Relaxed structures from a DFT study of these cases:
- an O vacancy near the interface of amorphous SiO2 on amorphous InGaZnO4
- an O vacancy with added H near the interface of amorphous SiO2 on amorphous InGaZnO4

They can include metastable forms and reference structures, such as a clean host or a free molecule. Learned potentials proposed many of the starting structures, and made any amorphous part.

A periodic cell (Ga20HIn20O149Si35Zn20, charge +3), relaxed in r2SCAN:
245
Lattice="11 0 0 0 11 0 0 0 26.3236" pbc="T T T"
Si 9.368 10.071 0.066
O 4.77 10.287 0.116
O 7.679 9.986 0.236
O 9.886 0.537 0.312
O 6.796 1.899 0.449
Zn 8.931 2.104 0.387
Zn 0.521 5.833 0.473
O 1.633 7.491 0.502
O 4.717 3.721 0.609
Ga 6.311 0.156 0.732
O 2.175 2.494 0.712
O 2.111 10.393 0.8
In 5.481 5.797 0.934
O 9.623 6.038 0.96
O 6.714 7.471 1.137
O 10.095 9.075 1.146
In 8.715 7.617 1.822
Ga 0.987 8.793 1.829
Zn 3.06 3.889 1.909
O 9.2 3.231 1.957
O 1.165 4.779 2.098
In 1.903 1.005 2.162
O 6.049 10.873 2.517
Ga 10.801 3.647 2.71
O 4.333 5.45 2.678
Zn 4.6 9.463 2.662
O 2.753 8.519 2.836
O 0.021 7.543 3.046
Zn 7.952 2.457 3.097
O 0.745 10.31 3.128
O 3.494 0.002 3.349
O 0.548 2.1 3.36
O 3.243 2.63 3.445
O 6.165 2.9 3.442
O 8.213 8.668 3.557
Zn 0.904 5.975 3.746
Zn 3.709 7.055 3.728
Ga 5.543 4.578 3.815
O 7.019 5.685 3.756
Zn 7.442 10.384 3.833
In 5.033 1.26 4.026
O 8.553 0.977 4.186
Ga 2.237 9.888 4.154
O 10.436 4.574 4.339
O 5.165 8.317 4.269
In 10.634 0.701 4.646
Zn 6.876 7.512 4.684
In 9.981 8.256 4.713
O 2.432 6.206 4.917
Ga 2.545 2.26 5.119
In 8.522 5.079 5.075
O 6.238 10.998 5.312
O 1.709 0.638 5.425
O 4.809 4.705 5.511
O 8.527 7.057 5.702
O 2.638 9.087 5.723
O 10.51 9.93 5.717
O 4.216 1.932 5.919
Zn 5.087 9.38 5.988
O 7.463 3.491 6.068
Zn 10.884 3.685 6.146
O 0.176 7.105 6.08
In 7.835 1.318 6.309
O 10.036 1.945 6.329
O 1.856 3.607 6.278
Ga 3.138 5.064 6.275
Ga 1.885 7.594 6.482
Ga 5.631 3.715 6.864
O 9.586 4.939 7.058
O 6.2 8.078 7.069
In 1.968 10.558 7.266
O 2.955 6.452 7.46
Ga 10.068 6.745 7.515
O 4.237 10.258 7.541
O 8.164 10.652 7.531
Ga 4.474 1.091 7.639
Zn 10.013 9.918 7.573
O 6.076 2.02 7.673
O 3.906 3.976 7.905
Ga 7.528 8.968 7.94
Ga 8.179 4.114 7.982
O 6.488 4.988 8.008
O 1.496 8.682 8.167
O 2.701 1.333 8.258
Zn 10.268 1.709 8.346
O 9.214 8.206 8.253
Ga 2.259 3.106 8.355
O 0.262 0.064 8.481
Zn 5.679 6.775 8.454
O 8.416 2.359 8.581
O 0.456 3.3 8.781
O 0.327 6.24 8.856
In 2.25 7.079 9.409
Ga 6.743 1.775 9.485
O 8.877 4.93 9.638
O 4.295 7.731 9.55
In 4.746 9.721 9.63
O 4.999 0.84 9.656
Ga 10.724 4.74 9.685
O 6.847 9.243 9.666
Zn 4.603 4.205 9.773
Zn 0.796 9.661 9.937
O 2.949 3.119 10.229
O 6.335 3.442 10.348
O 6.275 6.376 10.495
O 2.72 10.138 10.513
O 3.401 5.649 10.646
In 3.042 1.151 10.741
Ga 7.361 4.983 10.65
O 10.254 10.415 10.933
O 7.449 0.899 10.968
In 8.224 9.995 10.981
O 1.362 8.058 11.185
O 0.454 5.006 11.392
Ga 4.718 6.8 11.364
O 9.75 2.466 11.618
Zn 2.321 4.303 11.579
Ga 10.655 0.896 11.995
O 4.734 8.515 12.113
O 1.379 1.582 12.184
In 7.761 2.483 12.266
O 7.744 4.628 12.443
O 3.896 0.422 12.538
In 0.416 6.85 12.574
In 2.781 9.283 12.607
Zn 10.69 3.78 12.691
O 5.775 2.479 12.926
H 8.517 5.052 12.866
O 7.6 9.379 12.902
O 4.508 5.621 13.132
O 9.884 0.019 13.518
Si 4.947 1.167 13.495
O 2.32 4.242 13.53
O 10.047 5.517 13.646
O 2.213 6.967 13.601
O 10.335 8.355 13.611
Ga 5.731 9.094 13.611
O 1.335 10.137 13.812
O 6.003 0.022 13.946
Si 3.077 5.665 13.949
Zn 8.494 8.008 13.954
Zn 7.935 0.067 14.185
In 1.928 2.022 14.213
Si 10.814 9.831 14.178
O 8.246 2.013 14.291
O 10.881 2.692 14.257
In 5.206 3.899 14.412
O 6.61 7.638 14.486
O 4.08 2.045 14.592
O 4.057 9.2 14.554
Si 9.543 2.504 15.161
O 6.55 5.008 15.324
Si 9.757 5.421 15.269
O 3.558 5.491 15.508
O 8.624 6.588 15.53
Si 6.946 6.504 15.628
O 9.168 3.989 15.696
O 10.32 9.867 15.741
O 0.105 5.702 16.085
O 1.789 1.852 16.198
Si 4.027 9.546 16.15
O 9.832 1.442 16.332
O 5.407 10.339 16.441
O 7.923 10.72 16.42
O 2.761 10.425 16.591
Si 9.548 10.903 16.73
O 4.477 3.631 16.912
O 4.136 8.214 17.047
Si 3.577 4.987 17.075
O 6.526 7.052 17.065
Si 6.535 0.074 17.285
Si 2.396 0.861 17.288
O 6.259 1.676 17.297
O 2.067 4.759 17.568
Si 0.593 5.447 17.618
Si 4.96 2.439 17.939
Si 5.181 7.344 17.923
O 3.746 1.396 18.039
O 4.372 5.946 18.094
O 0.669 6.924 18.261
O 9.901 10.637 18.258
O 10.564 4.498 18.421
O 1.314 0.642 18.461
O 6.612 10.509 18.787
Si 10.876 0.594 19.169
O 10.099 2.01 19.241
O 5.375 3.097 19.348
O 5.749 8.045 19.267
O 2.663 8.086 19.572
Si 10.35 3.528 19.713
Si 1.233 7.336 19.714
Si 5.923 9.55 19.906
O 4.395 9.953 20.271
O 3.156 3.91 20.43
O 0.231 8.343 20.482
O 0.684 3.489 20.606
O 9.122 4.067 20.637
O 1.446 5.98 20.551
O 0.075 10.97 20.628
Si 4.744 3.82 20.654
O 5.26 5.349 20.824
Si 3.369 8.836 20.835
Si 1.815 4.509 21.081
O 6.753 9.673 21.268
Si 0.619 9.651 21.378
O 2.217 9.62 21.646
O 4.081 7.669 21.726
O 5.057 2.977 21.991
Si 5.022 6.39 22.046
Si 8.867 3.929 22.233
O 6.486 6.929 22.405
O 7.62 2.959 22.523
O 1.946 4.638 22.683
O 6.14 0.785 22.846
O 8.909 7.974 22.794
O 10.93 9.623 22.818
Si 6.827 10.323 22.772
O 10.248 3.434 22.912
Si 6.182 2.383 22.984
O 8.549 5.359 22.976
O 8.422 10.553 23.037
Si 7.865 6.825 23.19
O 4.386 5.531 23.29
Si 9.466 9.378 23.399
Si 2.95 5.024 23.879
O 6.166 9.362 23.867
O 5.841 2.832 24.519
Si 10.631 3.45 24.487
O 2.404 6.318 24.711
O 0.781 2.353 24.78
O 3.029 3.677 24.799
O 7.605 6.873 24.805
O 9.629 9.301 24.995
O 3.022 0.898 25.136
O 10.947 4.931 25.115
O 2.908 9.065 25.056
O 9.165 3.183 25.187
Si 2.279 2.35 25.41
In 8.758 5.254 25.61
In 6.256 8.422 25.631
Si 2.825 7.551 25.681
Si 3.185 10.448 25.892
Si 6.005 3.198 26.085
O 4.376 7.247 26.163
O 6.932 4.535 26.313

A periodic cell (Ga20HIn20O149Si35Zn20, charge +3), relaxed in r2SCAN:
245
Lattice="11 0 0 0 11 0 0 0 26.3236" pbc="T T T"
O 6.914 4.547 0.02
Si 9.36 10.074 0.083
O 4.742 10.289 0.12
O 7.665 9.982 0.199
O 9.86 0.532 0.416
Zn 8.931 2.116 0.409
O 6.786 1.904 0.485
Zn 0.482 5.825 0.495
O 1.597 7.483 0.498
O 4.699 3.718 0.634
Ga 6.301 0.152 0.709
O 2.152 2.49 0.722
O 2.08 10.383 0.803
In 5.436 5.81 0.912
O 9.579 6.035 0.972
O 6.653 7.498 1.141
O 10.048 9.049 1.165
In 8.648 7.601 1.831
Ga 0.963 8.768 1.828
Zn 3.045 3.876 1.914
O 9.185 3.244 1.99
O 1.146 4.766 2.12
In 1.883 0.989 2.161
O 6.05 10.855 2.497
Zn 4.606 9.432 2.634
Ga 10.793 3.627 2.74
O 4.327 5.446 2.674
O 2.753 8.496 2.825
O 0.027 7.513 3.044
Zn 7.946 2.399 3.088
O 0.731 10.268 3.15
O 3.495 10.979 3.329
O 0.527 2.066 3.36
O 3.238 2.602 3.444
O 6.169 2.893 3.436
O 8.193 8.597 3.62
Zn 3.722 7.045 3.73
Ga 5.537 4.572 3.803
O 6.999 5.702 3.837
Zn 0.907 5.956 3.77
Zn 7.419 10.321 3.804
In 5.028 1.246 3.992
Ga 2.254 9.855 4.137
O 8.556 0.905 4.156
O 5.168 8.309 4.262
O 10.439 4.536 4.389
In 10.637 0.665 4.658
In 10.014 8.258 4.694
Zn 6.866 7.488 4.842
O 2.44 6.209 4.923
Ga 2.564 2.244 5.13
In 8.516 5.02 5.068
O 6.22 10.968 5.283
O 1.723 0.623 5.409
O 4.756 4.662 5.474
O 2.655 9.081 5.726
O 8.635 6.991 5.761
O 10.513 9.903 5.768
O 4.264 1.94 5.929
O 7.433 3.406 6.041
Zn 5.039 9.364 5.969
O 0.216 7.102 6.062
In 7.81 1.229 6.248
Zn 10.859 3.628 6.212
O 9.986 1.891 6.338
O 1.832 3.578 6.25
Ga 3.103 5.032 6.266
Ga 1.913 7.584 6.494
Ga 5.533 3.599 6.797
O 6.232 8.018 6.96
O 9.526 4.876 7.144
In 1.937 10.54 7.249
Ga 9.999 6.732 7.391
O 2.949 6.412 7.47
O 8.161 10.62 7.538
Zn 10.006 9.862 7.637
O 4.268 10.197 7.574
Ga 4.48 1.022 7.671
O 6.102 1.929 7.672
O 6.428 4.992 7.849
O 3.873 3.926 7.876
Ga 8.029 4.046 7.886
Ga 7.489 8.942 7.918
O 2.703 1.276 8.193
O 1.536 8.679 8.198
O 9.157 8.134 8.29
Zn 10.214 1.665 8.366
Ga 2.259 3.023 8.379
Zn 5.633 6.725 8.392
O 0.255 0.046 8.49
O 8.441 2.454 8.684
O 0.44 3.276 8.716
O 0.255 6.247 8.813
In 2.231 7.031 9.411
Ga 6.732 1.737 9.476
O 4.305 7.675 9.518
Ga 10.778 4.714 9.639
O 6.812 9.161 9.637
O 4.967 0.809 9.713
Zn 4.555 4.185 9.739
H 8.822 6.097 9.675
In 4.723 9.675 9.697
O 8.841 5.138 9.855
Zn 0.877 9.672 9.995
O 6.309 3.463 10.131
O 2.945 3.058 10.211
O 6.301 6.327 10.522
O 3.386 5.608 10.635
O 2.805 10.139 10.723
O 7.529 0.785 10.828
Ga 7.216 4.86 10.933
In 8.238 9.87 10.946
O 10.253 10.355 10.88
In 3.145 1.156 10.966
O 1.369 8.005 11.169
O 0.441 4.952 11.356
Ga 4.719 6.761 11.35
O 9.701 2.457 11.506
Zn 2.287 4.242 11.566
Ga 10.609 0.882 11.897
O 1.29 1.596 12.022
O 4.734 8.496 12.081
In 7.762 2.284 12.226
O 5.683 2.349 12.476
Zn 10.425 3.838 12.649
O 7.589 4.378 12.632
In 0.453 6.783 12.582
In 2.744 9.066 12.726
O 7.615 9.272 12.847
O 3.581 0.884 13.071
O 4.622 5.623 13.092
O 9.831 10.994 13.428
O 2.446 4.16 13.487
O 2.325 6.869 13.494
O 10.335 8.326 13.528
Si 5.056 1.341 13.614
Ga 5.75 9.066 13.572
O 10.14 5.529 13.659
O 5.997 10.995 13.687
O 1.292 10.108 13.753
Zn 8.509 7.9 13.897
In 1.926 2.007 14.036
In 5.863 4.04 13.998
Si 3.2 5.567 13.954
O 10.839 2.648 14.138
Si 10.765 9.812 14.098
Zn 7.893 10.988 14.206
O 8.198 1.953 14.28
O 6.625 7.685 14.542
O 4.078 9.166 14.54
O 4.961 2.342 14.857
Si 9.534 2.477 15.091
Si 9.772 5.409 15.253
O 3.52 5.553 15.528
O 8.648 6.587 15.512
O 9.152 3.967 15.613
O 6.423 5.141 15.555
Si 6.975 6.597 15.729
O 10.261 9.847 15.66
O 2.086 1.971 16.006
O 0.093 5.684 16.109
Si 4.074 9.629 16.118
O 9.884 1.429 16.26
O 5.415 10.527 16.279
O 7.92 10.753 16.397
O 2.766 10.473 16.504
Si 9.553 10.902 16.679
O 4.447 3.683 17.113
Si 3.606 5.037 17.079
O 4.262 8.395 17.121
Si 2.482 0.948 17.168
O 6.639 7.231 17.155
Si 6.524 0.13 17.265
O 6.337 1.722 17.426
O 2.089 4.849 17.614
Si 0.6 5.474 17.638
O 3.807 1.355 18.023
Si 4.988 2.462 17.998
Si 5.242 7.423 17.966
O 4.402 6.056 18.053
O 1.276 0.837 18.23
O 9.943 10.653 18.201
O 0.617 6.958 18.28
O 10.57 4.513 18.437
O 6.541 10.429 18.712
Si 10.922 0.655 19.064
O 10.079 2.026 19.232
O 5.741 8.023 19.386
O 5.384 3.014 19.47
O 2.633 8.098 19.597
Si 10.337 3.54 19.718
Si 1.196 7.356 19.729
Si 5.901 9.561 19.926
O 4.377 9.955 20.32
O 3.138 3.945 20.424
O 0.247 0.01 20.491
O 0.2 8.37 20.499
O 0.662 3.494 20.628
O 9.103 4.076 20.643
O 1.396 5.998 20.57
Si 4.716 3.813 20.696
O 5.261 5.335 20.862
Si 3.354 8.825 20.864
Si 1.793 4.526 21.079
Si 0.627 9.698 21.341
O 6.763 9.757 21.265
O 2.205 9.593 21.698
O 4.057 7.654 21.754
O 4.967 3.013 22.079
Si 5.019 6.391 22.064
Si 8.835 3.954 22.235
O 6.481 6.955 22.416
O 7.56 3.021 22.534
O 1.945 4.64 22.684
O 10.86 9.775 22.74
O 8.902 8.028 22.826
Si 6.781 10.363 22.786
O 6.095 0.823 22.87
O 10.204 3.436 22.927
Si 6.135 2.418 23.013
O 8.555 5.397 22.985
O 8.36 10.597 23.117
Si 7.865 6.863 23.195
O 4.389 5.549 23.33
Si 9.452 9.449 23.403
Si 2.943 5.028 23.88
O 6.091 9.382 23.853
Si 10.601 3.453 24.495
O 5.828 2.839 24.562
O 2.369 6.317 24.707
O 0.753 2.359 24.793
O 3.006 3.686 24.817
O 7.594 6.9 24.813
O 9.7 9.373 24.994
O 2.991 0.9 25.145
O 10.914 4.933 25.13
O 2.869 9.069 25.057
O 9.137 3.182 25.205
Si 2.255 2.357 25.416
In 8.731 5.262 25.601
In 6.215 8.429 25.607
Si 2.786 7.551 25.67
Si 3.155 10.448 25.892
Si 5.995 3.202 26.12
O 4.339 7.256 26.153

A periodic cell (Ga20HIn20O149Si35Zn20, charge +3), relaxed in r2SCAN:
245
Lattice="11 0 0 0 11 0 0 0 26.3236" pbc="T T T"
O 6.912 4.558 0.026
Si 9.355 10.089 0.085
O 7.659 9.999 0.206
O 4.718 10.296 0.18
O 9.853 0.546 0.43
Zn 8.911 2.125 0.42
O 6.772 1.917 0.475
Zn 0.49 5.83 0.495
O 1.601 7.489 0.51
O 4.69 3.743 0.634
Ga 6.296 0.167 0.724
O 2.134 2.511 0.717
O 2.047 10.394 0.801
In 5.447 5.824 0.933
O 9.591 6.038 0.987
O 6.688 7.495 1.145
O 10.053 9.056 1.153
Ga 0.948 8.786 1.833
Zn 3.035 3.897 1.91
In 8.68 7.609 1.864
O 9.178 3.24 2.002
In 1.848 1.011 2.148
O 1.138 4.787 2.136
O 6.053 10.895 2.515
Zn 4.578 9.478 2.594
O 4.317 5.473 2.686
Ga 10.775 3.655 2.756
O 2.712 8.523 2.831
Zn 7.94 2.436 3.134
O 10.992 7.536 3.065
O 0.703 10.301 3.147
O 3.474 0.012 3.306
O 0.534 2.104 3.392
O 3.231 2.634 3.433
O 6.155 2.927 3.427
O 8.201 8.65 3.625
Zn 3.698 7.078 3.718
Ga 5.531 4.6 3.812
O 6.993 5.728 3.841
Zn 0.877 5.976 3.783
Zn 7.415 10.373 3.836
In 5.011 1.284 3.985
Ga 2.232 9.9 4.134
O 8.54 0.952 4.213
O 5.147 8.353 4.214
O 10.401 4.571 4.392
In 10.614 0.679 4.656
In 10.003 8.268 4.743
Zn 6.861 7.534 4.778
O 2.424 6.227 4.939
Ga 2.513 2.254 5.094
In 8.482 5.054 5.131
O 6.208 0.03 5.301
O 1.702 0.62 5.397
O 4.756 4.683 5.491
O 2.648 9.111 5.716
O 8.608 7.037 5.776
O 10.515 9.927 5.793
O 4.199 1.928 5.904
Zn 5.053 9.444 5.912
O 7.395 3.454 6.074
O 0.235 7.116 6.108
O 1.795 3.594 6.22
Zn 10.826 3.647 6.204
Ga 3.082 5.006 6.247
In 7.816 1.293 6.349
O 10.01 1.89 6.354
Ga 1.952 7.595 6.485
Ga 5.564 3.643 6.817
O 6.192 8.044 6.871
O 9.515 4.899 7.131
In 1.888 10.538 7.237
O 3.166 6.486 7.415
Ga 10.046 6.722 7.465
Ga 4.437 1.012 7.611
Zn 9.928 9.919 7.637
O 4.278 10.18 7.577
O 8.049 10.568 7.577
O 6.002 1.973 7.694
O 3.808 3.944 7.869
O 6.347 5.043 7.918
Zn 5.202 6.712 7.92
Ga 7.484 8.827 7.912
Ga 8.045 4.156 8.071
O 2.685 1.256 8.204
O 1.617 8.652 8.211
O 9.201 8.157 8.277
Zn 10.228 1.688 8.382
Ga 2.236 3.006 8.409
O 0.235 0.025 8.503
O 8.365 2.36 8.53
O 0.432 3.264 8.756
O 0.379 6.175 8.776
In 2.277 7.005 9.423
Ga 6.71 1.732 9.46
O 4.402 7.593 9.549
Ga 10.699 4.723 9.648
O 4.991 0.751 9.737
Zn 4.586 4.144 9.71
O 8.834 4.938 9.712
O 6.855 8.915 9.699
In 4.743 9.63 9.675
Zn 0.896 9.64 9.983
O 6.358 3.511 10.142
O 2.982 3.026 10.218
H 6.756 7.26 10.399
O 3.44 5.563 10.641
O 2.825 10.103 10.717
O 7.54 0.747 10.777
Ga 7.428 4.855 10.893
In 8.273 9.843 10.919
O 10.287 10.31 10.9
In 3.177 1.119 10.967
O 6.52 6.477 10.965
O 1.397 7.974 11.166
O 0.436 4.939 11.354
Ga 4.69 6.725 11.434
O 9.712 2.401 11.492
Zn 2.268 4.202 11.548
Ga 10.635 0.847 11.904
O 1.314 1.567 12.015
O 4.729 8.48 12.091
In 7.769 2.233 12.199
O 5.695 2.32 12.449
Zn 10.396 3.82 12.628
O 7.648 4.33 12.615
In 0.463 6.759 12.579
In 2.748 9.063 12.732
O 7.623 9.254 12.821
O 3.596 0.863 13.08
O 4.637 5.601 13.101
O 9.839 10.97 13.434
O 2.459 4.134 13.474
O 2.345 6.841 13.477
O 10.348 8.303 13.533
Si 5.074 1.328 13.608
Ga 5.759 9.06 13.572
O 10.144 5.513 13.654
O 6.015 10.981 13.685
O 1.297 10.094 13.763
Zn 8.514 7.881 13.874
In 1.931 1.994 14.029
In 5.923 4.019 13.973
Si 3.206 5.536 13.957
O 10.841 2.634 14.118
Si 10.77 9.788 14.107
Zn 7.908 10.969 14.207
O 8.203 1.936 14.265
O 6.638 7.691 14.549
O 4.086 9.159 14.542
O 5.002 2.341 14.842
Si 9.539 2.461 15.076
Si 9.778 5.393 15.248
O 6.421 5.143 15.535
O 3.515 5.538 15.529
O 8.655 6.573 15.505
O 9.156 3.949 15.603
Si 6.985 6.593 15.727
O 10.263 9.826 15.667
O 2.108 1.962 15.996
O 0.099 5.666 16.104
Si 4.083 9.622 16.12
O 9.895 1.413 16.244
O 5.42 10.527 16.28
O 7.925 10.747 16.401
O 2.772 10.461 16.509
Si 9.559 10.891 16.68
O 4.449 3.673 17.11
Si 3.61 5.027 17.082
O 4.277 8.386 17.121
Si 2.491 0.94 17.164
O 6.652 7.215 17.159
Si 6.529 0.125 17.27
O 6.343 1.718 17.435
O 2.093 4.848 17.621
Si 0.602 5.468 17.637
O 3.813 1.347 18.025
Si 4.991 2.457 18.002
Si 5.254 7.413 17.968
O 4.412 6.046 18.051
O 1.278 0.84 18.219
O 9.949 10.651 18.202
O 0.61 6.957 18.271
O 10.574 4.509 18.438
O 6.544 10.423 18.716
Si 10.929 0.657 19.061
O 10.085 2.025 19.228
O 5.749 8.017 19.388
O 5.378 3.018 19.472
O 2.624 8.088 19.592
Si 10.341 3.538 19.72
Si 1.181 7.357 19.722
Si 5.896 9.557 19.928
O 4.366 9.947 20.303
O 3.14 3.976 20.426
O 0.262 0.018 20.488
O 0.19 8.38 20.488
O 0.666 3.492 20.632
O 9.104 4.07 20.64
O 1.366 6.002 20.571
Si 4.716 3.822 20.698
O 5.282 5.337 20.869
Si 3.348 8.817 20.856
Si 1.787 4.538 21.083
Si 0.626 9.701 21.337
O 6.74 9.759 21.277
O 4.056 7.649 21.746
O 2.202 9.582 21.697
O 4.955 3.015 22.077
Si 5.024 6.395 22.067
Si 8.83 3.959 22.232
O 6.478 6.971 22.431
O 7.55 3.032 22.532
O 1.94 4.66 22.688
O 10.856 9.786 22.734
O 8.901 8.04 22.825
Si 6.771 10.373 22.796
O 6.088 0.834 22.88
O 10.195 3.438 22.93
Si 6.126 2.43 23.015
O 8.557 5.407 22.967
O 8.353 10.609 23.106
Si 7.871 6.869 23.194
O 4.389 5.552 23.33
Si 9.447 9.464 23.399
Si 2.944 5.035 23.884
O 6.09 9.403 23.879
Si 10.595 3.457 24.497
O 5.817 2.864 24.559
O 2.382 6.32 24.725
O 0.749 2.361 24.785
O 3.003 3.686 24.809
O 7.61 6.902 24.814
O 9.69 9.398 24.99
O 10.915 4.936 25.133
O 2.875 9.075 25.071
O 2.992 0.906 25.157
O 9.134 3.19 25.213
Si 2.248 2.363 25.413
In 8.734 5.269 25.621
In 6.243 8.428 25.62
Si 2.795 7.557 25.687
Si 3.144 10.455 25.909
Si 5.984 3.22 26.12
O 4.35 7.271 26.174

A periodic cell (Ga20HIn20O149Si35Zn20, charge +3), relaxed in r2SCAN:
245
Lattice="11 0 0 0 11 0 0 0 26.3236" pbc="T T T"
O 6.859 4.555 0.015
Si 9.309 10.113 0.128
O 4.711 10.288 0.141
O 7.615 9.968 0.2
O 6.7 1.905 0.418
O 9.742 0.571 0.537
Zn 0.428 5.821 0.537
O 1.534 7.497 0.492
Zn 8.825 2.177 0.585
O 4.619 3.761 0.574
Ga 6.279 0.166 0.736
O 2.121 2.507 0.715
O 2.052 10.406 0.812
In 5.364 5.816 0.881
O 9.521 6.062 0.973
O 6.527 7.54 1.19
O 9.994 9.051 1.185
In 8.545 7.613 1.798
Ga 0.93 8.773 1.83
Zn 3.018 3.872 1.923
In 1.916 1.02 2.179
O 9.081 3.289 2.152
O 1.099 4.764 2.151
O 6.097 10.806 2.519
Zn 4.655 9.38 2.611
O 4.318 5.435 2.679
Ga 10.725 3.655 2.817
O 2.779 8.467 2.792
O 0.081 7.511 3.073
O 0.759 10.266 3.138
O 6.037 2.867 3.186
O 0.506 2.082 3.338
O 3.548 10.944 3.314
Zn 7.893 2.526 3.412
O 3.183 2.553 3.413
O 8.167 8.523 3.637
Zn 3.711 7.017 3.725
Ga 5.574 4.54 3.754
Zn 0.925 5.933 3.792
Zn 7.502 10.31 3.824
O 7.045 5.65 3.905
In 5.083 1.206 3.986
Ga 2.296 9.823 4.088
O 8.576 0.896 4.195
O 5.16 8.271 4.269
O 10.413 4.6 4.467
In 10.658 0.633 4.574
In 9.993 8.139 4.704
Zn 6.859 7.425 4.789
O 2.452 6.182 4.976
Ga 2.555 2.215 5.119
In 8.457 4.966 5.324
O 6.314 10.925 5.328
O 1.725 0.577 5.387
O 4.811 4.616 5.44
O 7.359 3.194 5.613
O 10.182 9.918 5.647
O 2.61 9.056 5.696
O 4.26 1.867 5.873
O 8.638 6.975 5.894
Zn 5.129 9.371 5.918
O 1.883 3.574 6.244
Zn 10.902 3.668 6.204
O 0.239 7.147 6.164
In 7.974 1.207 6.331
O 10.14 1.877 6.268
Ga 3.19 4.96 6.277
Ga 1.996 7.519 6.469
Ga 5.719 3.54 6.679
O 6.202 7.938 6.95
In 2.053 10.528 7.215
O 9.496 4.777 7.3
O 3.196 6.439 7.444
Ga 10.028 6.641 7.477
Zn 10.062 9.803 7.511
O 4.3 10.139 7.521
Ga 4.535 0.977 7.589
O 6.158 1.87 7.557
O 6.556 4.898 7.753
O 4.021 3.939 7.864
Ga 7.517 8.685 7.941
O 8.115 10.515 7.876
Zn 5.293 6.564 8.078
O 2.791 1.276 8.208
Zn 10.472 1.724 8.247
O 1.677 8.673 8.231
O 9.273 8.149 8.334
O 8.556 2.213 8.398
O 0.306 10.978 8.375
Ga 2.471 3.045 8.502
Ga 8.043 4.029 8.542
O 0.371 6.185 8.79
O 0.638 3.253 8.858
Ga 6.881 1.495 9.282
In 2.247 7.019 9.415
O 5.114 0.659 9.57
O 4.381 7.608 9.563
In 4.852 9.585 9.648
Zn 5.035 4.099 9.739
Ga 10.784 4.707 9.663
O 6.97 8.87 9.768
Zn 1.066 9.752 9.914
O 6.781 3.226 10.001
O 8.929 4.911 9.956
O 3.366 3.124 10.231
In 8.667 10.05 10.151
O 5.967 5.713 10.526
O 7.567 0.609 10.75
O 3.081 5.747 10.819
O 2.948 10.235 10.805
O 10.506 10.454 10.881
In 3.54 1.234 11.062
H 7.651 7.742 11.127
Ga 7.635 5.417 11.22
O 1.339 8.127 11.185
O 0.442 4.915 11.386
Ga 4.612 6.633 11.368
Zn 2.267 4.086 11.532
O 9.743 2.324 11.559
O 8.166 7.164 11.737
Ga 10.942 0.965 11.872
O 1.538 1.936 11.893
In 7.659 2.3 11.932
O 5.467 1.964 12.144
O 4.698 8.38 12.166
In 0.477 6.739 12.515
Zn 10.348 3.833 12.604
In 2.664 9.031 12.607
O 7.545 4.287 12.66
O 4.621 5.599 13.137
O 3.496 0.791 13.322
O 8.829 9.971 13.383
O 0.466 10.865 13.393
Si 5.052 1.227 13.539
O 2.431 4.181 13.51
O 2.326 6.905 13.467
Zn 8.598 7.925 13.499
O 10.081 5.556 13.591
O 5.927 10.796 13.619
O 10.633 8.273 13.704
Ga 5.398 9.006 13.758
Si 3.17 5.584 13.942
In 1.866 2.091 14.038
Si 10.354 9.843 14.012
O 8.241 1.885 14.066
O 10.793 2.695 14.148
In 5.962 4.145 14.057
Zn 7.651 0.084 14.42
O 6.755 7.981 14.402
O 3.76 9.181 14.632
O 5.354 2.301 14.689
Si 9.419 2.546 15.002
Si 9.686 5.468 15.175
O 8.945 4.045 15.434
O 8.642 6.727 15.408
O 6.326 5.46 15.496
O 3.448 5.653 15.522
Si 7.003 6.867 15.632
O 10.172 10.107 15.617
O 2.111 2.098 16.002
O 10.985 5.607 16.099
Si 3.862 9.706 16.214
O 9.657 1.607 16.291
O 5.248 10.576 16.272
O 7.78 10.827 16.455
O 2.579 10.572 16.601
Si 9.425 0.057 16.689
O 4.393 3.721 17.005
Si 3.571 5.102 17.043
O 6.556 7.551 17.009
Si 2.359 1.091 17.208
O 4.1 8.476 17.204
Si 6.364 0.172 17.291
O 6.206 1.764 17.421
O 2.062 4.929 17.614
Si 0.533 5.471 17.624
Si 5.197 7.513 17.924
Si 4.886 2.546 17.989
O 4.461 6.087 17.975
O 3.691 1.455 18.075
O 1.113 1.074 18.218
O 9.848 10.761 18.191
O 0.511 6.965 18.251
O 10.542 4.494 18.454
O 6.381 10.48 18.729
Si 10.806 0.75 19.089
O 9.912 2.072 19.343
O 5.306 3.145 19.423
O 5.71 8.043 19.365
O 2.539 8.039 19.622
Si 1.068 7.356 19.715
Si 10.271 3.585 19.776
Si 5.801 9.572 19.946
O 4.264 9.925 20.314
O 3.076 4.067 20.404
O 0.223 0.039 20.453
O 0.087 8.409 20.453
O 1.198 5.999 20.57
O 0.619 3.471 20.652
Si 4.65 3.893 20.688
O 9.086 4.202 20.712
O 5.237 5.391 20.884
Si 3.255 8.793 20.877
Si 1.707 4.561 21.084
Si 0.536 9.717 21.316
O 6.666 9.782 21.275
O 2.103 9.563 21.699
O 3.996 7.661 21.779
O 4.892 3.034 22.032
Si 4.973 6.416 22.107
Si 8.778 4.003 22.291
O 7.482 3.076 22.508
O 6.428 6.983 22.481
O 1.88 4.686 22.678
O 10.759 9.827 22.701
O 6.023 0.865 22.849
Si 6.693 10.396 22.799
O 8.846 8.059 22.902
Si 6.06 2.46 22.988
O 10.118 3.434 22.992
O 8.494 5.424 23.094
O 8.27 10.624 23.13
O 4.331 5.552 23.347
Si 7.803 6.903 23.279
Si 9.385 9.505 23.434
Si 2.874 5.045 23.886
O 5.998 9.422 23.864
O 5.749 2.904 24.522
Si 10.538 3.417 24.561
O 2.298 6.34 24.697
O 0.704 2.324 24.803
O 2.931 3.689 24.791
O 7.528 6.947 24.892
O 9.701 9.494 25.012
O 2.973 0.911 25.147
O 2.821 9.089 25.059
O 10.875 4.901 25.177
O 9.094 3.149 25.301
Si 2.21 2.357 25.416
In 8.685 5.251 25.615
In 6.117 8.475 25.631
Si 2.719 7.569 25.664
Si 3.123 10.462 25.903
Si 5.926 3.219 26.092
O 4.272 7.264 26.132
